Relaxed structures from a DFT study of the gas-phase oxidative addition IrCl(CO)2 + SiH4 → IrH(SiH3)Cl(CO)2

They can include metastable forms and fragments. Learned potentials proposed many of the starting structures.

A free molecule (2 C, 1 Cl, 4 H, 1 Ir, 2 O and 1 Si atoms, singlet), relaxed in ωB97X-D3(BJ):
11
pbc="F F F"
Ir -0.202 -0.849 -0.299
C -1.832 -0.776 0.75
O -2.783 -0.691 1.357
C 1.416 -0.804 -1.366
O 2.356 -0.735 -1.991
Cl 0.211 -3.053 0.361
H -0.8 0.28 -1.232
Si 0.305 1.303 0.451
H 1.107 1.132 1.695
H -0.899 2.107 0.789
H 1.121 2.086 -0.515
